Relaxed structures: amorphous SiO2/HfO2 with an oxide layer of 50% Eu and 50% Ta

Each slab has the added oxide between SiO2 below and HfO2 above. Learned potentials melted, quenched and relaxed it. DFT then relaxed only its middle, for up to 12 steps.

A slab (Eu4Hf24O112Si24Ta4), relaxed in r2SCAN:
168
Lattice="10.5 0 0 0 10.5 0 0 0 29" pbc="T T F"
O 1.223 1.496 5.183
O 0.797 4.043 5.175
O 8.543 4.627 5.151
O 10.306 6.548 5.173
O 5.775 4.204 5.412
O 3.434 2.932 5.467
O 0.224 9.252 5.511
Si 10.056 5 5.656
Si 1.808 2.898 5.791
Si 1.114 0.074 5.964
Si 7.151 4.893 5.975
O 6.842 6.506 6.008
O 2.092 7.518 6.004
O 2.669 10.062 6.017
Si 0.482 7.724 6.056
O 4.549 8.046 6.313
Si 4.738 3.371 6.37
Si 3.081 8.616 6.651
Si 5.918 7.465 6.944
O 5.706 2.26 7.14
O 0.391 0.531 7.332
O 10.038 4.964 7.287
O 1.788 3.089 7.429
O 7.397 4.171 7.422
O 6.677 8.809 7.426
O 8.363 1.619 7.517
O 4.088 4.281 7.566
O 0.072 7.45 7.631
Si 7.131 2.637 7.907
Si 9.507 0.617 8.139
O 5.611 6.534 8.237
O 2.691 8.867 8.217
O 8.942 9.605 8.244
Si 2.647 4.184 8.301
O 1.87 5.605 8.291
Si 0.286 5.98 8.312
Si 7.537 9.067 8.772
O 6.788 10.418 9.428
O 7.039 2.834 9.504
O 9.84 1.166 9.611
Si 3.269 8.672 9.713
O 10.477 5.427 9.822
Si 5.281 6.182 9.829
O 2.343 3.865 9.893
O 7.506 7.938 9.869
O 4.195 9.981 9.876
O 5.049 4.541 9.96
O 4.054 7.262 10.069
Si 5.555 0.109 10.465
Si 5.874 3.196 10.561
Si 0.983 4.398 10.674
O 1.985 8.81 10.674
O 5.226 1.693 10.787
Si 10.168 1.548 11.129
O 0.245 3.055 11.147
O 6.221 6.331 11.282
O 0.757 0.468 11.699
O 5.905 9.585 11.704
O 8.929 6.945 11.864
Ta 7.433 8.195 11.874
O 6.355 3.772 11.987
O 1.311 5.296 12.008
Si 1.519 9.582 12.015
O 8.841 1.557 12.069
O 8.638 9.566 12.265
Si 6.079 5.245 12.647
O 0.641 8.454 12.862
Ta 10.301 6.399 12.98
O 2.725 9.726 13.099
Si 8.459 0.431 13.19
O 4.646 5.566 13.208
O 9.676 4.625 13.429
O 6.761 7.872 13.569
O 7.208 5.308 13.848
O 7.008 0.3 13.867
Eu 2.787 4.762 13.901
Eu 5.026 9.422 14.023
O 3.516 2.801 14.222
O 1.352 6.547 14.261
O 9.548 0.516 14.384
Si 8.383 4.264 14.392
O 9.511 7.012 14.618
Ta 1.815 8.506 14.636
O 7.839 2.823 14.652
O 3.505 7.988 14.857
O 4.683 0.695 15.305
O 1.378 10.208 15.512
Si 3.939 2.11 15.595
Eu 6.862 1.245 15.896
O 8.938 4.815 15.863
Eu 7.575 7.392 15.897
O 1.791 4.749 15.989
Hf 0.267 6.066 16.116
O 5.726 8.561 16.105
Ta 10.182 0.361 16.212
O 5.237 2.877 16.385
O 1.218 7.843 16.428
O 8.787 9.547 16.476
O 2.737 2.206 16.68
O 9.645 2.072 16.855
O 9.474 6.78 17.52
Hf 8.788 3.895 17.731
O 6.513 0.033 17.764
Hf 2.078 3.695 17.824
O 7.033 5.104 17.759
O 0.198 4.602 17.923
O 0.229 10.138 17.928
O 3.651 10.201 17.875
O 3.817 4.686 18.002
O 7.287 7.962 18.117
Hf 5.303 8.872 18.064
Hf 1.973 9.039 18.132
Hf 5.592 3.669 18.224
O 3.395 7.606 18.223
O 7.422 2.524 18.268
Hf 9.233 8.752 18.544
O 0.652 7.861 19.106
O 2.211 2.389 19.282
O 5.166 2.124 19.398
Hf 3.465 0.918 19.519
Hf 6.901 0.86 19.48
Hf 3.776 6.115 19.488
Hf 10.466 6.067 19.51
Hf 7.164 6.375 19.491
O 5.41 7.362 19.572
O 8.786 4.741 19.713
O 1.882 5.241 19.794
O 8.528 10.134 19.798
O 5.463 4.873 19.93
O 2.119 9.941 19.939
O 5.343 10.076 19.948
O 8.857 7.332 20.014
O 0.082 0.764 21.578
O 3.589 0.76 21.573
O 7.094 0.761 21.573
O 0.092 6.016 21.587
O 3.598 6.015 21.578
O 7.093 6.014 21.582
O 0.09 3.49 21.776
O 3.593 3.487 21.764
O 7.092 3.486 21.773
O 0.088 8.736 21.779
O 3.589 8.735 21.772
O 7.092 8.733 21.774
Hf 1.843 4.606 22.062
Hf 5.343 4.604 22.061
Hf 8.84 4.606 22.068
Hf 5.341 9.849 22.055
Hf 1.838 9.853 22.061
Hf 8.838 9.853 22.062
Hf 0.088 2.018 23.163
Hf 3.591 2.018 23.155
Hf 7.089 2.013 23.159
Hf 0.09 7.269 23.172
Hf 3.591 7.266 23.165
Hf 7.09 7.266 23.169
O 1.838 0.726 23.529
O 5.341 0.722 23.524
O 8.836 0.722 23.535
O 1.849 5.974 23.537
O 5.341 5.971 23.538
O 8.839 5.973 23.544
O 1.844 3.166 23.584
O 5.337 3.163 23.585
O 8.838 3.165 23.592
O 1.84 8.417 23.593
O 5.34 8.415 23.588
O 8.838 8.417 23.596

A slab (Eu4Hf24O112Si24Ta4), relaxed in r2SCAN:
168
Lattice="10.5 0 0 0 10.5 0 0 0 30" pbc="T T F"
O 4.267 8.167 5.426
O 5.078 5.465 5.479
O 4.216 2.88 5.554
O 3.462 0.288 5.669
O 1.594 2.156 5.948
O 9.48 2.924 5.866
O 6.843 3.628 5.918
Si 5.203 6.975 6.105
O 1.657 8.867 6.065
Si 3.172 1.799 6.225
Si 5.261 3.991 6.179
O 6.788 7.422 6.207
Si 3.259 9.254 6.176
O 10.28 0.239 6.301
O 8.656 5.58 6.388
O 9.494 8.159 6.437
Si 0.085 1.847 6.497
Si 8.335 3.964 6.493
Si 0.212 9.227 6.788
Si 8.275 7.118 6.869
O 4.516 6.729 7.545
O 3.715 9.208 7.747
O 3.427 1.845 7.836
O 4.916 3.97 7.792
O 0.013 2.103 8.099
O 8.313 3.641 8.073
O 0.502 9.185 8.407
O 8.092 7.309 8.489
Si 3.869 7.798 8.544
Si 4.4 2.756 8.765
Si 9.313 2.744 8.967
O 2.362 7.375 8.972
O 5.733 1.923 9.16
Si 1.155 8.287 9.558
O 8.278 1.717 9.723
Si 8.844 7.112 9.895
O 10.421 7.327 9.86
O 4.816 7.72 9.857
O 3.55 3.178 10.064
O 10.116 3.486 10.157
Si 6.789 1.665 10.367
O 8.665 5.588 10.369
O 1.676 9.173 10.803
O 6.524 0.206 11.103
Si 9.821 4.727 11.118
O 8.266 8.069 11.071
O 1.995 1.262 11.184
Si 2.967 2.534 11.445
Si 4.744 7.2 11.389
O 0.667 5.539 11.469
O 6.53 2.71 11.623
O 3.658 6.028 11.666
Si 1.659 10.363 11.917
O 6.205 6.755 11.98
O 4.377 8.521 12.232
O 4.177 1.908 12.301
O 2.278 3.682 12.319
Si 7.489 7.63 12.415
O 9.135 4.361 12.547
Si 7.029 0.084 12.649
O 8.414 0.904 12.646
O 0.206 10.427 12.578
Ta 2.115 5.567 12.764
Si 5.567 2.412 12.931
O 7.142 9.04 13.178
O 2.636 10.052 13.199
O 2.116 7.481 13.266
Si 3.283 8.582 13.418
O 8.413 6.819 13.525
Si 9.704 0.67 13.577
O 6.102 0.981 13.7
Si 9.27 5.385 13.777
O 5.413 3.527 14.035
O 0.316 5.769 14.065
O 10.288 2.091 14.179
O 2.836 5.194 14.512
O 4.083 8.239 14.788
O 9.246 10.297 14.829
O 8.696 4.696 15.1
Eu 4.514 4.396 15.823
Eu 8.68 8.506 15.824
Ta 0.148 2.325 16.035
Eu 1.404 6.137 16.016
O 6.101 6.172 16.187
O 1.139 3.822 16.32
O 0.675 8.319 16.339
O 6.385 9.119 16.262
O 1.091 0.813 16.483
Eu 6.008 1.169 16.526
O 6.607 3.259 16.549
Ta 4.854 8.062 16.544
Hf 7.565 4.956 16.659
O 3.515 6.38 16.891
O 3.671 9.5 17.013
O 4.183 2.352 17.064
O 9.181 2.566 17.216
O 8.884 6.492 17.264
Hf 1.695 9.598 17.406
O 8.802 9.908 17.484
O 4.995 7.714 18.517
O 7.042 1.108 18.721
O 4.864 4.627 18.693
O 2.166 7.837 18.706
O 2.303 1.196 18.832
Hf 3.461 2.835 18.834
O 2.33 4.552 18.827
O 7.706 4.603 18.837
Hf 3.588 6.298 19.009
O 7.463 8.192 19
Hf 8.559 2.619 19.135
O 0.432 9.794 19.054
Hf 8.673 6.535 19.263
Ta 8.821 9.753 19.288
O 10.314 3.206 19.806
O 10.499 6.04 19.766
O 9.442 0.963 20.011
O 4.897 2.612 20.234
O 9.57 8.202 20.2
Hf 1.043 1.021 20.324
Hf 6.076 4.578 20.326
Hf 1.084 8.063 20.349
Hf 5.945 8.14 20.335
O 4.928 9.844 20.311
Hf 1.107 4.539 20.425
Hf 6.005 0.941 20.48
O 4.941 6.317 20.599
O 7.388 2.856 20.847
O 2.183 2.77 20.888
O 7.44 6.202 20.859
O 2.271 6.342 20.869
O 7.451 9.873 20.884
O 1.97 9.813 20.981
O 0.972 1.053 22.525
O 6.221 1.05 22.525
O 0.972 4.551 22.526
O 6.219 4.553 22.526
O 6.222 8.048 22.524
O 0.971 8.053 22.524
O 8.751 1.049 22.724
O 3.499 1.053 22.726
O 8.749 4.547 22.726
O 3.499 4.555 22.725
O 8.75 8.05 22.722
O 3.5 8.053 22.723
Hf 2.389 2.803 23.009
Hf 7.638 2.798 23.011
Hf 2.388 6.304 23.01
Hf 7.639 6.299 23.009
Hf 2.389 9.802 23.009
Hf 7.64 9.801 23.009
Hf 10.227 1.048 24.112
Hf 4.974 1.051 24.112
Hf 10.225 4.547 24.112
Hf 4.974 4.552 24.113
Hf 10.224 8.048 24.111
Hf 4.977 8.051 24.111
O 1.023 2.8 24.483
O 3.829 2.804 24.538
O 6.269 2.8 24.481
O 9.081 2.798 24.537
O 1.023 6.302 24.483
O 3.832 6.305 24.536
O 6.273 6.303 24.484
O 9.082 6.299 24.534
O 1.023 9.8 24.483
O 3.831 9.801 24.536
O 6.271 9.803 24.481
O 9.081 9.799 24.536

A slab (Eu4Hf24O112Si24Ta4), relaxed in r2SCAN:
168
Lattice="10.5 0 0 0 10.5 0 0 0 30" pbc="T T F"
O 6.141 0.869 5.439
O 5.346 5.989 5.617
O 4.824 8.987 5.56
O 8.602 1.873 5.726
O 6.362 3.542 5.666
O 3.577 0.885 6.06
Si 7.016 2.098 6.066
Si 4.957 0.007 6.167
O 0.947 1.643 6.2
O 10.083 3.88 6.189
Si 5.143 7.518 6.227
O 1.465 5.712 6.294
O 9.335 6.486 6.25
Si 9.977 2.309 6.535
Si 5.979 4.816 6.596
Si 10.425 5.354 6.745
O 6.708 7.78 6.707
Si 2.174 0.802 6.88
O 1.809 9.721 6.852
Si 7.979 6.825 7.126
O 3.753 7.246 7.09
O 7.331 5.355 7.315
Si 2.366 6.455 7.444
O 6.782 2.084 7.679
O 5.356 10.391 7.765
O 5.014 4.557 7.876
O 1.222 7.476 7.99
O 9.706 1.882 8.081
Si 1.21 9.049 8.199
O 10.347 5.186 8.361
O 8.545 7.534 8.445
Si 6.513 0.741 8.536
O 2.41 1.189 8.476
O 10.334 9.829 8.475
O 2.702 5.34 8.571
O 7.905 10.429 8.554
Si 9.359 0.531 8.916
Si 4.13 4.897 9.192
O 2.216 9.29 9.449
Si 2.424 0.331 9.863
Si 10.325 5.34 9.996
Si 8.352 7.378 10.018
O 6.172 1.163 10.052
O 4.063 3.542 10.108
O 4.73 6.052 10.169
O 8.775 5.842 10.364
O 9.29 0.95 10.47
O 6.866 7.818 10.527
O 0.276 3.874 10.565
O 3.784 0.463 10.656
O 9.295 8.489 10.737
O 0.711 6.398 10.846
O 1.29 0.741 10.902
Si 5.218 0.727 11.26
Si 10.382 0.9 11.655
Si 3.998 3.361 11.725
Si 4.348 6.216 11.755
O 2.828 6.609 11.902
Si 0.883 3.539 12.047
Si 6.422 8.393 11.979
O 5.754 9.874 11.954
O 2.462 3.079 12.095
O 4.987 2.078 12.241
Si 9.351 8.677 12.342
O 4.581 4.715 12.411
O 0.014 2.247 12.536
Si 1.231 6.452 12.492
O 5.345 7.285 12.527
O 9.999 10.146 12.618
O 0.793 4.879 12.929
O 7.784 8.503 12.904
O 10.22 7.469 12.96
O 1.746 6.931 14.002
O 6.662 0.527 14.446
O 3.645 0.94 14.391
Ta 5.404 1.786 14.704
O 6.054 3.517 14.816
Eu 10.287 7.456 15.325
O 9.434 9.568 15.294
O 10.282 2.583 15.381
O 9.239 5.321 15.4
Eu 3.199 7.223 15.601
O 1.975 9.143 15.704
O 4.712 9.171 15.84
Eu 7.014 5.258 15.863
Hf 10.245 0.732 15.99
Ta 3.301 10.434 15.987
Eu 7.168 9.466 16.111
O 5.114 6.346 16.402
O 1.72 1.13 16.477
O 4.957 1.44 16.53
Hf 10.431 4.198 16.459
O 1.326 6.149 16.508
O 8.158 7.375 16.471
O 8.315 0.997 16.59
O 9.066 3.307 17.838
O 1.039 3.458 18.038
O 3.449 0.149 18.079
O 6.876 5.488 18.127
O 3.202 7.942 18.115
O 6.611 0.237 18.214
O 10.252 0.776 18.158
O 10.097 5.621 18.22
O 10.267 8.176 18.218
O 6.596 2.685 18.321
O 3.204 5.526 18.328
O 6.608 8.096 18.297
Ta 8.284 1.547 18.402
O 3.478 2.662 18.389
Hf 4.991 6.616 18.417
Hf 1.711 1.572 18.472
Hf 1.451 6.619 18.533
Hf 8.473 6.865 18.486
Ta 5.013 1.462 18.655
O 8.486 0.031 19.747
Hf 10.191 4.08 19.667
Hf 3.23 9.223 19.706
Hf 10.28 9.461 19.737
Hf 3.141 4.141 19.772
Hf 6.826 4.166 19.778
Hf 6.693 9.357 19.802
O 1.555 10.463 19.788
O 5.051 5.157 19.893
O 4.931 0.027 20.015
O 1.387 5.25 20.044
O 8.485 5.284 20.039
O 5.066 2.63 20.248
O 8.526 2.661 20.184
O 1.512 7.984 20.183
O 4.927 7.957 20.181
O 8.467 8.052 20.176
O 1.484 2.662 20.265
O 3.23 3.862 21.858
O 6.738 3.859 21.857
O 10.236 3.859 21.86
O 3.23 9.111 21.855
O 6.738 9.109 21.852
O 10.235 9.108 21.855
O 3.238 1.336 22.049
O 10.239 1.332 22.049
O 3.238 6.585 22.049
O 6.74 6.583 22.044
O 6.739 1.334 22.05
O 10.241 6.581 22.05
Hf 1.488 2.453 22.342
Hf 4.989 2.451 22.341
Hf 8.49 2.45 22.342
Hf 1.488 7.702 22.341
Hf 4.99 7.701 22.336
Hf 8.491 7.7 22.337
Hf 3.238 5.118 23.441
Hf 6.74 5.117 23.437
Hf 10.239 5.115 23.444
Hf 3.237 10.367 23.439
Hf 6.739 10.363 23.438
Hf 10.238 10.364 23.439
O 1.487 3.826 23.814
O 4.988 3.826 23.809
O 8.489 3.823 23.812
O 1.486 9.075 23.81
O 4.989 9.075 23.804
O 8.488 9.072 23.807
O 1.489 1.017 23.868
O 4.988 1.015 23.867
O 8.489 1.014 23.869
O 1.491 6.268 23.871
O 4.992 6.267 23.864
O 8.488 6.266 23.866

A slab (Eu4Hf24O112Si24Ta4), relaxed in r2SCAN:
168
Lattice="10.5 0 0 0 10.5 0 0 0 29" pbc="T T F"
O 1.266 4.502 5.003
O 0.423 7.21 5.112
O 9.204 5.132 5.18
O 2.024 1.841 5.328
O 6.231 4.824 5.368
O 7.524 7.031 5.437
O 1.295 9.807 5.396
O 6.347 9.361 5.518
Si 0.225 5.643 5.567
O 9.134 9.117 5.551
O 3.734 3.728 5.712
Si 2.143 3.384 5.832
Si 7.704 5.474 5.774
Si 0.193 8.676 5.836
O 3.873 10.435 5.92
Si 7.675 8.526 5.998
Si 2.305 0.413 6.062
Si 4.957 4.532 6.396
Si 5.14 9.681 6.593
O 4.251 5.845 7.035
O 0.579 5.734 7.161
O 7.866 5.01 7.323
O 4.654 8.32 7.332
O 1.551 3.405 7.374
O 0.396 8.59 7.428
O 2.048 0.667 7.645
O 5.615 3.677 7.613
O 7.579 8.41 7.624
O 5.914 10.472 7.795
O 7.849 2.363 8.062
Si 7.139 3.821 8.142
Si 4.088 7.032 8.122
Si 1.022 4.642 8.286
O 2.556 7.418 8.472
Si 7.001 9.549 8.618
Si 1.189 8.236 8.776
O 8.181 0.002 9.073
Si 2.273 0.504 9.227
O 10.204 4.403 9.273
O 2.234 4.947 9.359
Si 7.927 1.562 9.47
O 4.607 6.305 9.477
O 1.641 9.542 9.607
O 3.755 0.767 9.668
O 7.516 4.327 9.69
O 0.261 7.389 9.773
O 6.173 8.78 9.802
O 6.518 1.846 10.116
O 1.274 1.462 10.164
Si 8.987 4.695 10.323
Si 3.542 5.264 10.286
O 9.029 1.603 10.677
O 4.453 3.946 10.667
O 8.784 6.236 10.802
O 8.777 8.863 10.937
Si 9.687 7.55 10.96
Eu 4.797 1.815 11.262
Si 5.786 8.988 11.345
Si 1.132 1.143 11.729
O 3.521 5.955 11.739
O 4.227 9.247 11.662
O 9.112 3.984 11.775
Hf 8.482 0.065 11.869
O 6.491 10.362 11.859
Eu 5.558 5.317 12.219
O 0.203 10.315 12.211
O 2.621 0.752 12.281
O 6.313 7.709 12.254
O 10.455 7.644 12.417
O 0.525 2.345 12.58
Si 3.341 9.872 12.865
Si 9.665 3.109 13.012
Si 0.608 8.94 13.101
O 6.009 2.706 13.182
O 2.192 8.791 13.161
O 8.5 1.915 13.424
O 8.291 9.527 13.594
O 7.973 6.337 14.031
Ta 7.249 8.027 14.012
O 4.142 10.394 14.117
Si 7.061 2.254 14.286
O 9.919 3.956 14.32
O 5.048 5.081 14.278
O 0.137 9.264 14.611
O 5.702 8.193 14.946
O 6.747 1.078 15.442
O 7.354 3.382 15.483
Eu 8.842 5.183 15.685
Eu 5.056 9.969 15.997
Ta 4.951 4.832 16.051
O 8.114 8.576 16.076
O 3.805 3.197 16.181
O 0.007 7.214 16.297
Ta 9.896 9.023 16.317
O 6.684 5.782 16.54
O 3.827 6.197 16.567
O 0.25 0.29 16.93
Hf 7.234 2.182 17.273
O 9.246 3.154 17.462
O 3.167 0.104 17.586
O 5.683 3.465 17.644
Hf 3.831 2.087 17.798
O 5.351 8.384 17.799
O 5.654 0.862 17.895
O 1.792 5.505 18.037
O 8.916 5.895 18.023
O 8.579 0.825 18.099
Ta 10.478 1.772 18.119
O 1.782 2.463 18.087
Hf 6.934 6.958 18.156
Hf 0.301 6.838 18.263
Hf 3.567 7 18.43
O 1.809 8.174 18.397
O 9.73 8.642 18.35
O 5.32 5.947 18.685
Hf 2.315 9.936 19.29
O 7.383 3.174 19.375
O 3.799 3.349 19.425
O 7.235 8.591 19.403
Hf 5.469 9.841 19.436
Hf 8.946 4.431 19.507
Hf 1.927 4.246 19.555
Hf 5.665 4.231 19.599
Hf 8.707 9.942 19.562
O 0.24 0.442 19.717
O 0.055 3.191 19.7
O 3.808 8.64 19.744
O 3.786 0.663 19.998
O 7.296 5.719 19.981
O 0.133 5.788 20.015
O 3.317 5.82 20.049
O 7.07 0.489 20.119
O 1.92 4.613 21.626
O 5.424 4.605 21.629
O 8.92 4.608 21.626
O 1.915 9.859 21.625
O 5.422 9.856 21.631
O 8.912 9.859 21.629
O 1.921 1.883 21.827
O 5.421 1.88 21.834
O 8.919 1.884 21.83
O 1.919 7.136 21.811
O 5.418 7.13 21.819
O 8.916 7.133 21.816
Hf 0.168 0.769 22.115
Hf 3.668 0.769 22.121
Hf 7.169 0.766 22.122
Hf 0.167 6.018 22.104
Hf 3.666 6.016 22.109
Hf 7.168 6.014 22.109
Hf 1.921 3.355 23.212
Hf 5.422 3.351 23.216
Hf 8.922 3.354 23.214
Hf 1.917 8.6 23.205
Hf 5.419 8.597 23.209
Hf 8.917 8.598 23.208
O 0.172 2.203 23.643
O 3.67 2.203 23.648
O 0.17 4.644 23.577
O 3.668 4.643 23.581
O 7.173 4.642 23.584
O 0.168 7.448 23.631
O 3.665 7.447 23.635
O 7.167 7.446 23.636
O 0.164 9.889 23.58
O 3.663 9.887 23.584
O 7.166 9.886 23.589
O 7.172 2.201 23.65

A slab (Eu4Hf24O112Si24Ta4), relaxed in r2SCAN:
168
Lattice="10.5 0 0 0 10.5 0 0 0 30" pbc="T T F"
O 4.432 2.27 5.408
O 1.666 3.479 5.525
O 6.175 0.134 5.693
O 7.003 2.709 5.826
O 9.395 3.806 5.752
Si 5.783 1.675 6.135
Si 3.135 2.977 6.141
O 8.606 9.774 6.077
O 6.801 7.912 6.35
O 7.207 5.324 6.368
O 0.163 8.031 6.399
Si 0.353 3.848 6.476
Si 7.929 3.869 6.478
Si 7.053 9.508 6.519
O 0.58 0.2 6.633
O 3.737 4.37 6.706
Si 10.016 9.482 6.816
O 2.503 6.864 6.852
O 2.725 1.775 7.146
O 0.433 5.36 7.093
Si 6.63 6.561 7.255
Si 0.928 6.899 7.306
Si 3.577 5.791 7.452
O 5.041 6.431 7.543
Si 1.262 1.297 7.636
O 0.365 2.667 7.623
O 5.627 1.62 7.769
O 8.175 3.65 8.065
O 6.676 9.743 8.092
O 9.646 9.429 8.384
O 7.392 6.573 8.699
Si 6.426 0.661 8.827
O 2.892 5.455 8.883
O 0.65 7.372 8.861
O 1.536 0.612 9.065
O 7.923 1.244 9.09
Si 8.552 2.676 9.401
Si 10.146 8.528 9.621
O 10.004 2.096 10.003
O 5.505 0.514 10.148
Si 8.154 6.43 10.12
Si 0.535 0.833 10.317
O 8.871 7.855 10.322
O 9.43 5.364 10.395
Si 3.031 5.659 10.472
O 7.745 3.299 10.66
O 0.034 9.765 10.67
O 1.677 4.789 10.95
O 4.448 5.085 11.014
O 6.965 6.17 11.146
O 2.891 7.074 11.239
Si 0.176 5.413 11.464
Si 5.05 1.098 11.615
O 1.326 1.159 11.643
O 3.99 2.278 11.643
O 0.431 6.984 11.781
Si 5.726 5.526 11.952
Si 7.272 2.965 12.195
O 6.477 1.573 12.271
Si 1.875 7.393 12.499
Eu 2.193 3.067 12.57
O 6.308 4.186 12.628
O 4.422 10.415 12.576
O 0.097 4.576 12.836
O 1.912 8.902 12.899
O 5.288 6.648 13.021
O 8.547 2.871 13.154
Eu 0.395 10.339 13.324
O 9.023 8.966 13.538
O 0.592 2.055 13.783
O 1.965 6.393 13.798
Si 4.126 10.203 14.14
Si 9.631 2.51 14.28
O 4.482 8.727 14.62
O 2.587 0.138 14.717
O 2.367 3.97 14.738
Ta 0.668 5.253 14.78
O 9.78 6.542 14.924
Ta 5.214 6.945 14.899
O 5.141 0.722 14.964
O 9.1 1.188 14.95
O 4.996 5.09 15.077
Ta 8.756 8.168 15.138
O 9.931 3.718 15.338
O 6.997 7.196 15.381
O 10.239 9.003 16.17
Si 2.179 0.242 16.344
Hf 3.459 4.74 16.271
O 7.813 9.43 16.316
O 3.886 6.871 16.459
O 0.743 0.931 16.586
O 1.196 5.291 16.607
Hf 9.138 0.457 16.728
Ta 5.34 1.155 16.789
O 7.288 1.707 16.943
O 3.431 0.986 16.997
O 4.647 3.136 16.974
O 2.218 9.286 17.104
O 5.395 9.849 17.614
Eu 0.536 3.544 17.934
Hf 3.873 8.297 18.099
Hf 0.519 8.529 18.151
O 2.982 4.688 18.278
O 9.377 1.801 18.378
O 9.506 7.149 18.389
Eu 7.459 8.352 18.403
O 9.281 9.78 18.447
O 5.517 7.214 18.554
O 2.163 7.381 18.635
Hf 7.514 2.877 18.708
O 5.633 1.682 18.808
O 8.825 4.365 18.844
O 2.222 2.287 18.894
Hf 4.098 3.202 19.083
O 6.074 4.217 19.147
O 0.828 9.854 19.645
O 3.778 9.806 19.679
O 0.645 4.729 19.784
Hf 2.295 5.881 20.043
Hf 9.473 5.919 20.005
O 7.287 9.863 20.042
Hf 5.506 0.219 20.141
Hf 9.338 0.546 20.054
Hf 2.184 0.718 20.112
Hf 5.595 5.919 20.125
O 3.933 4.634 20.444
O 7.522 6.759 20.421
O 7.74 1.946 20.474
O 4.026 1.748 20.639
O 0.529 7.094 20.611
O 3.979 7.127 20.59
O 0.411 1.675 20.65
O 2.255 0.626 22.197
O 5.756 0.629 22.196
O 9.263 0.625 22.197
O 2.254 5.875 22.198
O 5.753 5.878 22.195
O 9.263 5.877 22.197
O 2.255 3.154 22.393
O 5.751 3.157 22.39
O 9.252 3.154 22.395
O 2.251 8.404 22.396
O 5.751 8.405 22.393
O 9.248 8.403 22.395
Hf 0.503 2.041 22.68
Hf 4.002 2.042 22.68
Hf 7.501 2.044 22.681
Hf 0.5 7.291 22.683
Hf 4 7.293 22.682
Hf 7.499 7.292 22.683
Hf 2.254 4.627 23.782
Hf 5.752 4.628 23.78
Hf 9.255 4.627 23.781
Hf 2.252 9.878 23.782
Hf 5.752 9.879 23.782
Hf 9.252 9.877 23.782
O 0.504 0.671 24.154
O 4.002 0.673 24.153
O 7.504 0.672 24.151
O 0.504 3.481 24.204
O 4.004 3.482 24.206
O 7.5 3.482 24.206
O 0.504 5.922 24.157
O 4.002 5.923 24.154
O 7.503 5.921 24.152
O 0.499 8.731 24.207
O 4.002 8.733 24.207
O 7.498 8.731 24.209
